Relaxed structures from a DFT study of the aqueous cleavage of the Si-O bond of Si(OSiH3)2(OH)-OSiH3 (a cluster model of SiO2) by water (helped by NH4⁺); 3 further explicit waters

They can include metastable forms and fragments. Learned potentials proposed many of the starting structures.

The reactants' complex (22 H, 1 N, 8 O and 4 Si atoms, charge +1, singlet), relaxed in B3LYP-D4 in a continuum of water:
35
pbc="F F F"
O -0.083 -0.89 -1.303
Si -1.088 0.218 -0.673
O -1.969 -0.437 0.511
Si -2.846 -0.206 1.892
O -2.01 0.817 -1.858
Si -2.701 0.686 -3.349
O -0.247 1.48 -0.042
Si 0.113 3.047 -0.48
O 0.886 -2.781 0.269
N 3.029 -0.849 0.405
O 0.125 -1.945 2.715
O 2.39 0.088 -2.21
O 1.25 0.524 2.174
H 0.253 -1.64 -0.728
H -4.092 0.525 1.558
H -3.179 -1.535 2.447
H -2.057 0.582 2.866
H -4.079 0.162 -3.201
H -2.735 2.035 -3.957
H -1.902 -0.233 -4.193
H -1.134 3.84 -0.563
H 1.001 3.585 0.572
H 0.802 3.047 -1.791
H 1.428 1.179 2.866
H 0.661 -3.703 0.073
H 2.534 -1.756 0.359
H 2.957 -0.397 -0.532
H 2.544 -0.26 1.113
H 4.01 -0.985 0.664
H 0.563 -2.599 1.193
H 0.596 -2.36 3.452
H 1.472 -0.215 -2.035
H 2.313 1.042 -2.364
H 0.512 -1.041 2.637
H 0.685 0.976 1.515

The products' complex (22 H, 1 N, 8 O and 4 Si atoms, charge +1, singlet), relaxed in B3LYP-D4 in a continuum of water:
35
pbc="F F F"
O -0.45 0.452 1.383
Si 0.166 -1.011 0.985
O -0.278 -2.048 2.146
Si -0.759 -2.33 3.697
O 1.779 -0.898 0.863
Si 3.169 -1.479 0.188
O 0.724 2.453 0.066
Si 2.348 2.509 -0.269
O -2.969 -1.521 -0.935
N 0.236 0.008 -2.759
O -2.84 1.045 0.041
O -1.188 2.253 -1.78
O -0.363 -1.545 -0.466
H 0.001 1.239 0.972
H -1.531 -1.171 4.205
H -1.608 -3.542 3.699
H 0.433 -2.55 4.55
H 3.459 -2.827 0.734
H 3.016 -1.56 -1.284
H 4.264 -0.548 0.535
H 2.718 1.454 -1.248
H 3.045 2.28 1.014
H 2.723 3.832 -0.828
H -3.503 -2.109 -0.379
H -3.122 -0.613 -0.58
H 1.235 0.22 -2.85
H -0.104 -0.404 -3.634
H 0.09 -0.659 -1.969
H -0.293 0.882 -2.545
H -3.529 1.517 0.532
H -2.113 0.876 0.682
H -1.915 1.911 -1.201
H 0.06 2.497 -0.678
H -1.551 3.009 -2.266
H -1.35 -1.624 -0.621

An intermediate (22 H, 1 N, 8 O and 4 Si atoms, charge +1, singlet), relaxed in B3LYP-D4 in a continuum of water:
35
pbc="F F F"
O -0.036 0.244 1.148
Si 0.83 -0.731 0.072
O 2.485 -0.93 0.217
Si 3.43 -2.069 0.935
O 0.496 -2.139 1.047
Si -0.221 -2.441 2.477
O 1.166 0.735 -0.949
Si 2.662 1.229 -1.452
O -2.198 -0.16 -2.142
N -2.823 0.486 0.63
O -2.067 3.252 0.137
O -0.818 1.992 -1.807
O 0.033 -1.413 -1.258
H 0.072 1.193 0.983
H 3.219 -3.412 0.342
H 4.836 -1.659 0.696
H 3.2 -2.137 2.399
H -0.078 -3.891 2.771
H 0.398 -1.683 3.598
H -1.674 -2.118 2.454
H 3.364 0.206 -2.263
H 3.532 1.667 -0.334
H 2.415 2.41 -2.322
H -2.53 -0.443 -3.007
H -1.409 -0.726 -1.933
H -3.558 0.124 1.244
H -2.925 0.111 -0.328
H -2.858 1.519 0.581
H -1.878 0.228 0.982
H -2.629 3.984 -0.165
H -1.504 3.63 0.833
H 0.04 1.499 -1.428
H -1.456 1.236 -2.044
H -1.249 2.519 -1.062
H -0.266 -2.311 -1.05

An intermediate (22 H, 1 N, 8 O and 4 Si atoms, charge +1, singlet), relaxed in B3LYP-D4 in a continuum of water:
35
pbc="F F F"
O -0.264 0.292 0.96
Si 0.645 -0.735 0.028
O 2.296 -0.737 0.16
Si 3.394 -1.717 0.908
O 0.38 -2.108 0.998
Si -0.289 -2.463 2.446
O 1.044 0.834 -1.158
Si 2.596 1.415 -1.454
O -2.428 -0.167 -2.133
N -3.082 0.099 0.591
O -0.731 2.99 0.607
O -0.967 2.155 -2.029
O -0.054 -1.375 -1.354
H -0.277 1.259 0.78
H 3.351 -3.087 0.344
H 4.728 -1.122 0.655
H 3.151 -1.774 2.369
H -0.028 -3.895 2.736
H 0.295 -1.642 3.539
H -1.759 -2.242 2.432
H 3.42 0.407 -2.15
H 3.241 1.879 -0.21
H 2.383 2.576 -2.353
H -2.878 -0.56 -2.895
H -1.597 -0.682 -1.998
H -3.558 -0.693 1.037
H -3.064 -0.027 -0.445
H -3.571 0.968 0.831
H -2.092 0.147 0.913
H -0.008 3.634 0.678
H -1.402 3.295 1.237
H 0.253 1.346 -1.569
H -1.641 1.444 -2.135
H -1.143 2.572 -1.159
H -0.345 -2.288 -1.21

An intermediate (22 H, 1 N, 8 O and 4 Si atoms, charge +1, singlet), relaxed in B3LYP-D4 in a continuum of water:
35
pbc="F F F"
O 2.739 0.258 -0.412
Si 1.123 0.179 -0.783
O 0.497 -1.006 -1.751
Si -0.176 -0.98 -3.256
O 1.228 1.381 -1.994
Si 2.386 2.14 -2.86
O 0.018 1.027 0.142
Si -0.334 2.65 0.088
O 1.029 -1.229 0.626
N -2.219 -0.568 1.048
O 0.798 -0.402 3.13
O -0.969 -3.046 0.261
O -1.883 -0.458 3.882
H 3.056 -0.38 0.243
H -0.688 -2.346 -3.516
H 0.826 -0.632 -4.293
H -1.302 -0.017 -3.318
H 3.186 3.063 -2.013
H 3.313 1.174 -3.506
H 1.718 2.936 -3.921
H -1.111 3.003 -1.122
H -1.168 2.911 1.286
H 0.899 3.466 0.161
H 0.921 -0.91 1.572
H 0.356 -1.938 0.472
H -1.461 0.055 0.71
H -2.241 -0.533 2.088
H -3.12 -0.272 0.661
H -1.994 -1.534 0.742
H -0.139 -0.388 3.435
H 1.103 0.515 3.212
H -1.046 -3.392 -0.643
H -0.993 -3.826 0.838
H -2.212 0.317 4.366
H -2.14 -1.222 4.424
